Relaxed surfaces of AgRhO2 (R-3m)

Miller indices refer to the conventional cell with roughly a = 3.1 Å, c = 18.6 Å. A slab's termination, or an adsorbate's site, needn't be the most stable one. Unless it was free, the lattice is the bulk crystal's, which may come from another functional.

A (0001) slab (3 Ag, 6 O and 3 Rh atoms), relaxed in r2SCAN with the first 4 atoms held:
12
Lattice="3.0748 0 0 -1.5374 2.6629 0 0 0 30.9805" pbc="T T F"
Ag 0 1.775 13.428
O 0 1.775 15.532
Rh 0 0 16.542
O 1.537 0.888 17.552
Ag 0 0 7.037
O 0 0 9.334
Rh 1.537 0.888 10.31
O 0 1.775 11.328
Ag 1.537 0.888 19.656
O 1.537 0.888 21.752
Rh 0 1.775 22.778
O 0 0 23.676

A (01-12) slab (6 Ag, 12 O and 6 Rh atoms), relaxed in r2SCAN:
24
Lattice="3.0748 0 0 0 6.4761 0 0 0 28.3575" pbc="T T F"
O 0 3.028 7.31
Rh 1.537 1.872 7.802
Ag 0 5.008 7.891
O 0 0.577 8.332
O 1.537 2.229 9.744
Rh 0 1.034 10.322
Ag 1.537 4.285 10.321
O 1.537 6.314 10.922
O 0 1.533 12.319
Rh 1.537 0.321 12.898
Ag 0 3.558 12.89
O 0 5.58 13.472
O 1.537 0.803 14.886
Ag 1.537 2.825 15.468
Rh 0 6.062 15.459
O 1.537 4.849 16.039
O 0 0.068 17.435
Ag 0 2.098 18.037
Rh 1.537 5.349 18.036
O 0 4.154 18.614
O 1.537 5.806 20.025
Ag 1.537 1.375 20.467
Rh 0 4.511 20.556
O 1.537 3.354 21.047

A (0 1 -1 11) slab (8 Ag, 16 O and 8 Rh atoms), relaxed in r2SCAN with the first 14 atoms held:
32
Lattice="3.0748 0 0 1.5374 11.581 0 0 0 26.9468" pbc="T T F"
O 1.537 1.47 11.155
Ag 3.075 4.846 11.496
O 1.537 8.222 11.838
Rh 3.075 9.514 12.212
O 1.537 10.806 12.587
Ag 1.537 2.601 12.928
O 3.075 5.977 13.27
Rh 1.537 7.269 13.644
O 3.075 8.561 14.019
Ag 3.075 0.356 14.36
O 1.537 3.732 14.702
Rh 3.075 5.024 15.076
O 1.537 6.316 15.451
Ag 3.075 9.692 15.792
Ag 3.075 7.322 7.836
Ag 1.537 9.347 8.889
O 3.075 1.218 9.032
Rh 1.537 2.474 9.453
O 3.075 3.708 9.769
Ag 1.537 6.818 10.082
O 3.075 10.473 10.394
Rh 3.075 0.2 10.768
O 3.075 1.503 16.127
Rh 1.537 2.799 16.522
O 3.075 4.046 16.816
Ag 1.537 7.503 17.189
O 3.075 10.845 17.568
Rh 3.075 0.566 17.954
O 1.537 1.794 18.246
O 1.537 8.639 18.916
Rh 3.075 9.842 19.253
O 1.537 11.065 19.64

A (1 0 -1 10) slab (7 Ag, 14 O and 7 Rh atoms), relaxed in r2SCAN with the first 12 atoms held:
28
Lattice="3.0748 0 0 0 10.8432 0 0 0 26.4432" pbc="T T F"
O 1.537 1.152 11.403
Rh 1.537 3.186 11.596
Ag 0 8.608 11.596
O 1.537 5.22 11.788
O 0 3.332 12.933
Rh 0 5.366 13.125
Ag 1.537 10.787 13.125
O 0 7.399 13.318
O 1.537 5.512 14.462
Ag 0 2.124 14.655
Rh 1.537 7.546 14.655
O 1.537 9.579 14.847
O 0 9.085 7.575
Rh 1.537 9.451 8.631
O 1.537 0.641 8.831
O 0 9.804 9.939
Rh 0 0.963 10.073
Ag 1.537 6.775 10.09
O 0 2.971 10.335
O 0 7.685 15.948
Ag 1.537 4.131 16.109
Rh 0 9.648 16.27
O 0 0.786 16.506
Rh 1.537 1.755 17.347
O 1.537 9.382 17.469
Ag 1.537 6.938 17.818
O 0 2.509 18.307
Ag 0 4.717 18.444

A (0001) slab (12 Ag, 24 O and 12 Rh atoms), relaxed in r2SCAN:
48
Lattice="3.0748 0 0 0 10.6514 0 0 0 33.084" pbc="T T F"
Ag 1.537 8.178 7.101
Ag 0 10.432 7.11
O 0 0.013 9.347
O 1.537 7.968 9.339
O 1.537 2.655 9.381
O 0 5.312 9.378
Rh 1.537 0.901 10.324
Rh 0 3.545 10.304
Rh 1.537 6.188 10.306
Rh 0 8.871 10.314
O 0 1.769 11.34
O 1.537 4.433 11.333
O 0 7.103 11.316
O 1.537 9.747 11.326
Ag 0 1.769 13.437
Ag 1.537 4.44 13.43
Ag 0 7.099 13.418
Ag 1.537 9.752 13.426
O 0 1.777 15.538
O 1.537 4.437 15.535
O 0 7.099 15.527
O 1.537 9.765 15.53
Rh 0 0 16.542
Rh 1.537 2.664 16.547
Rh 0 5.326 16.542
Rh 1.537 7.988 16.537
O 1.537 6.215 17.549
O 0 8.874 17.546
O 1.537 0.886 17.554
O 0 3.552 17.557
Ag 0 8.882 19.647
Ag 1.537 0.9 19.658
Ag 0 3.552 19.666
Ag 1.537 6.212 19.654
O 0 8.882 21.744
O 1.537 0.904 21.758
O 0 3.549 21.768
O 1.537 6.219 21.751
Rh 0 1.781 22.77
Rh 1.537 4.463 22.778
Rh 0 7.107 22.78
Rh 1.537 9.751 22.76
O 1.537 2.684 23.745
O 0 5.339 23.706
O 1.537 7.996 23.703
O 0 10.638 23.737
Ag 0 0.22 25.974
Ag 1.537 2.473 25.983
